Relaxed structures: amorphous Ge18Sb9Si9S64

A learned potential made each cell by melting and quenching, and set its density. DFT then relaxed only the atoms.

A cell of the glass (Ge14S51Sb8Si7), relaxed in r2SCAN-D3:
80
Lattice="13.3463 0 0 0 13.3463 0 0 0 13.3463" pbc="T T T"
S 6.981 4.738 0.009
S 6.631 1.082 0.13
Ge 5.569 3.02 0.342
Ge 12.633 11.774 0.275
S 10.418 2.377 0.498
S 6.381 8.217 0.477
S 0.11 0.452 0.641
Ge 4.178 8.111 0.932
S 9.298 9.057 0.951
S 12.802 7.76 1.269
Ge 11.427 5.836 1.356
Si 6.354 6.263 1.363
S 4.299 6.088 1.937
Ge 11.267 9.061 2.047
Sb 5.586 0.481 2.306
S 3.631 9.837 2.283
S 12.266 11.04 2.33
S 5.032 2.903 2.495
Si 8.464 8.395 2.811
S 1.612 2.811 3.041
S 7.754 6.384 2.989
S 12.534 4.955 3.328
S 7.546 0.468 3.743
S 7.242 9.932 3.725
S 10.271 8.457 3.99
Ge 5.035 9.756 4.066
Sb 13.02 2.034 4.245
Sb 2.034 7.734 4.48
Sb 3.069 1.985 4.82
S 4.601 11.685 5.099
S 9.458 3.761 5.175
S 4.443 7.936 5.215
Sb 11.317 5.479 5.308
S 1.164 9.918 5.301
Sb 6.858 12.55 5.749
S 1.114 0.788 5.78
S 3.067 4.231 5.799
S 12.627 3.591 6.457
S 10.423 0.556 6.615
S 1.189 6.787 6.62
S 5.981 1.371 6.754
Ge 10.528 2.786 6.819
Ge 0.442 8.831 7.085
S 11.574 8.979 7.109
S 6.052 5.719 7.373
Ge 4.573 3.886 7.524
S 9.124 10.998 8.121
Sb 4.496 7.27 8.2
S 5.982 9.293 8.279
Ge 10.396 12.771 8.578
Si 5.451 1.144 8.814
S 9.795 3.269 8.852
S 9.149 6.834 8.855
Ge 11.124 7.843 8.958
S 1.236 9.489 9.083
S 12.55 12.386 9.055
S 12.316 5.947 9.186
S 5.732 12.427 9.337
S 3.403 1.309 9.398
S 3.315 4.691 9.466
Si 10.345 5.194 9.564
Ge 7.829 11.85 9.745
S 9.057 0.314 10.147
S 6.281 2.632 10.132
Ge 12.901 10.484 10.22
Si 4.18 3.035 10.456
Ge 5.767 9.401 10.466
S 11.188 9.178 10.734
S 5.193 7.222 10.863
S 12.227 2.131 11.145
S 3.94 10.319 11.381
S 7.6 10.318 11.362
S 9.87 4.932 11.613
Sb 3.018 8.096 11.818
S 0.662 10.709 12.182
Si 11.423 3.657 12.421
S 3.66 3.2 12.524
S 10.798 12.413 12.555
Si 11.7 0.996 12.874
S 12.974 4.756 13.272

A cell of the glass (Ge15S51Sb6Si7), relaxed in r2SCAN-D3:
79
Lattice="13.2698 0 0 0 13.2698 0 0 0 13.2698" pbc="T T T"
S 10.883 4.107 0.123
S 1.49 1.627 0.591
Sb 6.271 3.412 0.598
Sb 9.302 5.889 0.831
S 4.423 0.489 1.701
S 8.242 0.775 2.397
Ge 2.78 1.846 2.41
S 0.849 5.161 2.824
S 13.226 11.513 2.831
S 3.876 3.745 3.018
S 11.893 7.992 3.13
Sb 10.447 0.324 3.541
S 2.069 8.848 3.535
S 7.475 3.975 3.798
S 10.867 5.008 3.964
Si 12.656 6.078 3.972
Ge 0.008 9.569 3.959
S 1.294 1.579 4.066
Si 7.806 1.869 4.143
Ge 2.673 5.5 4.281
Ge 9.58 6.964 4.36
S 5.381 10.094 4.376
S 9.83 11.301 4.377
Ge 0.815 12.747 4.484
Ge 3.241 9.975 5.043
S 5.998 1.257 5.107
Sb 5.538 3.653 5.292
S 9.51 1.607 5.388
S 2.632 12.046 5.547
S 6.399 6.822 5.554
S 12.423 0.05 5.91
S 0.149 6.701 5.888
S 2.291 3.965 6.1
S 12.81 9.787 6.117
Ge 11.269 11.392 6.063
Ge 5.69 8.85 6.2
S 9.879 7.04 6.684
S 3.573 8.793 6.905
Si 0.696 4.961 7.005
S 12.304 3.611 7.066
S 7.821 3.968 7.088
Ge 7.9 6.247 7.158
Sb 7.88 11.801 7.261
S 7.13 9.5 7.74
S 10.189 11.274 7.979
S 1.531 5.68 8.842
S 0.332 11.93 9.064
Ge 12.03 3.103 9.21
S 7.242 6.534 9.243
S 10.762 1.259 9.257
S 5.108 3.294 9.316
S 11.959 8.394 9.413
S 7.351 12.737 9.495
Sb 7.441 4.086 9.593
S 10.94 4.954 9.878
Ge 0.408 7.146 10.127
S 4.617 10.57 10.138
Ge 12.587 0.33 10.193
S 0.524 2.228 10.276
Ge 13.143 10.108 10.296
S 1.724 8.899 10.627
Si 6.62 11.107 10.657
S 3.701 0.725 11.044
S 7.95 9.552 11.02
Si 4.947 2.441 11.26
Si 11.419 5.506 11.9
S 11.788 10.854 11.931
S 6.841 1.853 12.028
S 0.201 5.997 12.053
S 10.221 7.232 12.277
Si 4.374 10.526 12.263
S 12.419 12.783 12.276
S 4.168 3.813 12.684
S 6.174 11.725 12.747
S 7.255 5.44 12.822
S 2.541 11.369 12.999
Ge 3.103 0.262 13.14
S 4.791 8.68 13.118
Ge 7.078 9.38 13.233

A cell of the glass (Ge14S51Sb8Si7), relaxed in r2SCAN-D3:
80
Lattice="13.3463 0 0 0 13.3463 0 0 0 13.3463" pbc="T T T"
Si 1.159 4.784 0.071
Ge 2.898 12.979 0.52
S 10.939 1.999 0.574
S 10.213 5.634 0.559
Si 1.653 8.27 0.568
S 11.952 11.953 0.599
S 3.042 4.182 0.741
Ge 4.653 5.862 0.828
Ge 0.412 10.793 1.091
S 3.576 7.928 1.324
Ge 6.77 11.27 1.322
S 8.196 9.565 1.438
Ge 11.319 3.933 1.508
Sb 12.92 0.709 1.579
S 7.365 0.088 1.761
S 0.133 4.255 1.892
S 0.24 8.814 2.095
S 3.982 1.161 2.176
S 1.727 12.028 2.346
Ge 9.642 6.104 2.668
S 5.223 11.215 2.903
S 7.471 6.208 3.049
Si 5.542 13.344 2.997
Ge 9.231 9.602 3.392
S 10.654 7.912 3.485
S 10.535 4.308 3.641
S 10.424 11.471 3.594
Sb 7.333 4.205 4.476
S 4.888 4.488 4.548
Ge 3.46 1.556 4.681
S 5.751 0.839 4.88
Sb 2.534 8.628 5.291
S 8.144 9.836 5.342
S 4.94 8.162 5.497
Si 9.566 11.395 5.532
S 2.546 12.787 5.529
S 2.122 6.225 5.626
Ge 4.317 6.081 5.958
S 11.794 1.476 6.228
S 8.671 13.205 6.226
S 8.078 5.491 6.505
S 11.205 11.307 6.948
S 12.464 7.253 7.048
Si 10.604 13.321 7.126
S 3.037 2.489 7.634
S 6.773 2.443 7.652
S 2.11 9.317 7.697
Sb 2.333 0.058 7.797
Sb 10.934 3.055 7.942
Ge 6.763 4.654 8.064
S 4.748 5.568 8.117
S 13.229 3.401 8.432
Si 0.625 8.002 8.404
S 9.22 8.205 8.387
Ge 4.883 1.874 8.656
S 4.663 13.061 8.838
Ge 11.276 7.627 8.901
S 10.507 0.67 9.157
S 1.622 6.369 9.366
S 6.376 9.913 9.391
S 12.706 9.055 9.803
Sb 8.251 12.843 9.839
Ge 13.309 5.029 10.022
S 7.679 4.828 10.086
Ge 8.391 9.334 10.122
S 11.193 5.783 10.18
S 4.745 2.754 10.778
S 9.654 11.058 10.752
Si 6.03 4.442 11.399
S 8.348 1.124 11.63
Sb 5.613 9.034 11.607
S 0.435 3.663 11.701
S 4.773 6.071 11.687
S 7.858 8.059 11.849
S 1.534 10.008 12.647
S 6.158 11.347 12.56
Sb 6.15 1.332 12.667
S 0.795 6.744 12.705
S 1.181 1.015 13.14
S 6.807 3.652 13.239

A cell of the glass (Ge14S50Sb6Si8), relaxed in r2SCAN-D3:
78
Lattice="13.2108 0 0 0 13.2108 0 0 0 13.2108" pbc="T T T"
Si 3.457 5.957 0.134
Ge 0.125 6.583 0.355
Si 6.581 11.727 0.356
S 5.554 0.388 0.499
Ge 6.047 8.346 0.665
S 5.083 10.334 0.98
S 2.268 4.753 1.44
S 11.599 1.878 1.451
S 4.702 6.859 1.604
S 8.046 7.998 1.604
S 8.343 11.669 1.565
S 13.083 8.508 1.739
S 12.814 11.959 1.693
S 11.327 5.607 1.895
Sb 3.731 2.919 2.665
Si 12.068 0.278 2.864
Sb 12.627 3.773 3.013
Ge 12.208 7.212 3.236
S 5.811 3.948 3.346
S 10.421 13.097 4.158
S 0.225 1.128 4.293
S 10.697 3.517 4.485
S 0.465 6.236 4.648
S 3.045 11.825 4.609
S 10.715 7.933 4.7
S 2.811 3.175 4.922
Ge 3.3 9.458 4.915
S 5.69 9.357 4.955
Ge 11.424 1.55 5.258
Sb 4.991 4.067 5.68
S 3.945 6.301 5.664
S 7.58 6.232 6.073
S 8.045 1.358 6.213
Ge 5.725 7.537 6.154
Sb 12.226 7.13 6.484
S 13.003 9.464 6.519
Si 2.969 12.052 6.675
S 4.222 0.461 7.27
S 10.079 11.594 7.256
S 11.801 1.755 7.391
S 3.369 10.033 7.464
S 1.086 12.383 7.666
Ge 8.373 12.998 7.65
Sb 9.624 2.906 7.871
Ge 1.162 10.195 8.091
Si 7.57 6.596 8.196
S 6.755 11.631 8.329
S 5.919 7.9 8.373
S 1.815 6.851 8.762
Sb 0.972 4.496 8.893
S 9.425 7.386 8.946
S 3.184 3.4 8.999
Si 5.247 12.965 9.002
S 10.466 11.097 9.219
S 7.413 4.829 9.407
S 9.085 1.024 9.466
S 10.925 4.003 9.903
Ge 11.278 13.173 9.886
S 5.867 1.505 10.095
Ge 9.408 5.535 10.226
S 0.993 9.946 10.275
S 4.113 11.951 10.53
Ge 1.077 7.723 10.66
Si 2.963 3.568 11.108
S 0.978 4.296 11.338
S 12.347 7.126 11.399
S 7.372 11.464 11.614
Ge 4.627 0.576 11.691
S 6.713 8.036 11.777
S 4.526 4.84 11.87
S 2.806 1.734 12.193
S 10.646 12.868 12.196
S 10.173 9.249 12.344
S 9.39 5.879 12.422
S 2.508 7.724 12.488
Si 8.603 7.836 12.765
Ge 9.238 11.212 12.778
Ge 12.797 0.283 13.135

A cell of the glass (Ge14S51Sb8Si7), relaxed in r2SCAN-D3:
80
Lattice="13.3463 0 0 0 13.3463 0 0 0 13.3463" pbc="T T T"
S 1.568 4.884 0.013
S 5.823 7.59 0.019
Ge 9.963 1.053 0.227
Sb 9.38 11.241 0.512
S 8.214 0.059 1.113
S 4.428 10.694 1.398
S 11.604 1.692 1.64
Sb 5.367 8.52 2.201
S 0.744 11.341 2.344
S 8.364 3.191 2.497
Sb 7.962 5.612 2.596
S 11.283 5.161 2.72
S 7.684 9.128 2.693
S 5.54 5.002 2.769
Ge 2.83 10.736 2.905
Ge 10.511 3.056 2.993
S 10.778 12.232 3.566
S 12.617 8.002 3.775
S 1.33 4.949 3.929
S 2.806 8.765 3.971
Si 0.947 12.169 4.322
Ge 12.663 5.844 4.358
S 3.07 12.38 4.398
S 0.137 0.727 4.807
Si 5.965 4.838 4.868
Si 11.398 0.36 4.973
S 7.616 11.92 4.963
S 10.538 2.3 5.093
S 7.755 5.992 5.075
Ge 0.854 8.842 5.082
Sb 7.375 9.479 5.131
S 3.085 2.415 5.247
Si 9.674 11.546 5.277
S 6.658 2.902 5.495
S 9.756 9.462 5.7
Ge 2.514 4.512 5.786
S 0.222 10.837 5.818
S 4.419 5.74 6.043
S 11.641 5.556 6.272
Ge 4.859 2.105 6.501
S 10.632 12.77 6.748
S 1.535 7.625 6.812
S 5.095 13.256 6.895
S 1.502 4.259 7.713
S 6.965 0.066 7.756
Sb 13.277 6.158 7.998
S 4.774 2.855 8.629
S 12.727 10.258 8.842
S 8.462 3.054 9.126
Ge 6.632 1.751 9.173
S 2.992 9.962 9.205
S 2.163 0.246 9.371
Sb 6.341 5.818 9.712
S 10.352 7.643 9.705
Ge 10.644 10.028 9.99
S 3.931 6.062 10.24
S 6.773 8.242 10.229
Ge 0.93 9.723 10.221
S 0.108 3.081 10.384
Sb 0.047 0.596 10.642
S 1.258 7.576 10.809
Sb 3.266 11.964 10.757
Ge 3.656 8.251 11.107
Si 8.056 2.969 11.225
S 6.802 1.247 11.344
S 3.69 2.84 11.827
S 7.003 4.747 11.833
Si 10.753 7.605 11.753
S 1.274 11.098 11.953
Ge 1.511 3.003 12.087
Si 7.411 8.532 12.247
S 11.589 9.509 12.192
S 7.537 10.645 12.288
S 9.79 2.973 12.433
S 11.878 5.931 12.376
S 10.811 12.694 12.441
Ge 3.975 4.936 12.698
S 0.926 1.007 12.905
S 9.019 7.4 13.022
Ge 0.383 7.048 13.118

A cell of the glass (Ge15S53Sb8Si7), relaxed in r2SCAN-D3:
83
Lattice="13.5084 0 0 0 13.5084 0 0 0 13.5084" pbc="T T T"
S 4.245 6.619 0.125
S 3.449 12.599 0.285
Sb 12.04 7.941 0.521
S 7.013 3.362 1.224
Ge 7.577 1.204 1.371
S 4.975 10.025 1.498
Ge 4.749 7.856 1.88
S 9.526 0.784 2.499
S 6.691 7.025 2.612
S 6.324 0.018 2.805
S 13.07 2.788 3.035
S 2.945 7.391 3.129
Sb 5.659 3.736 3.16
S 8.403 10.977 3.413
Si 8.211 13.1 3.753
S 2.395 0.887 4.023
S 10.647 8.605 4
S 2.089 10.609 4.513
Sb 11.288 2.266 4.634
S 13.043 6.397 4.557
S 7.639 3.721 4.667
Si 10.008 10.517 4.737
Ge 0.958 2.475 4.75
Ge 3.185 8.706 4.904
S 11.451 12.017 4.863
Sb 6.89 7.435 5.02
S 5.338 9.334 5.078
S 2.286 4.204 5.307
S 3.508 0.286 5.643
Si 11.803 7.801 5.636
S 8.267 0.126 5.792
S 5.268 5.839 6.013
Ge 1.102 5.946 6.07
S 13.061 1.865 6.34
Ge 2.511 11.868 6.348
Si 6.66 4.309 6.437
S 2.497 7.577 6.71
S 12.878 9.219 6.727
S 9.364 10.347 6.796
Ge 10.262 12.655 6.819
S 10.392 6.83 6.926
Sb 6.791 10.96 7.395
S 5.644 2.77 7.574
Sb 11.389 4.677 7.664
S 0.849 12.296 7.722
S 3.863 10.845 7.77
S 8.138 4.883 7.886
S 0.178 5.653 8.1
S 6.614 8.767 8.61
Ge 12.568 8.112 8.752
S 1.612 2.516 9.13
Ge 7.253 3.227 9.064
S 8.563 1.503 9.482
Ge 2.266 11.572 9.451
S 7.729 11.83 9.525
S 11.856 1.645 9.69
S 0.716 9.573 9.807
S 10.689 5.017 10.03
Ge 7.915 9.725 10.15
S 9.929 8.783 10.185
S 4.274 0.473 10.352
Sb 3.682 2.899 10.417
Si 0.266 1.885 10.614
S 2.757 6.767 10.626
Si 11.402 3.269 11.012
S 6.786 3.764 11.173
S 4.443 9.97 11.319
Sb 4.931 7.52 11.436
S 0.724 0.005 11.532
Ge 1.3 8.247 11.492
Ge 8.23 2.067 11.627
S 13.02 7.03 11.944
S 13.282 3.458 11.99
Ge 2.871 0.382 12.084
Si 9.655 8.802 12.322
S 7.615 9.484 12.366
S 10.074 2.788 12.627
S 7.403 0.367 12.771
S 3.008 2.495 12.761
S 9.889 6.951 13.336
S 11.087 10.067 13.255
Ge 3.586 10.425 13.299
S 1.647 9.33 13.429
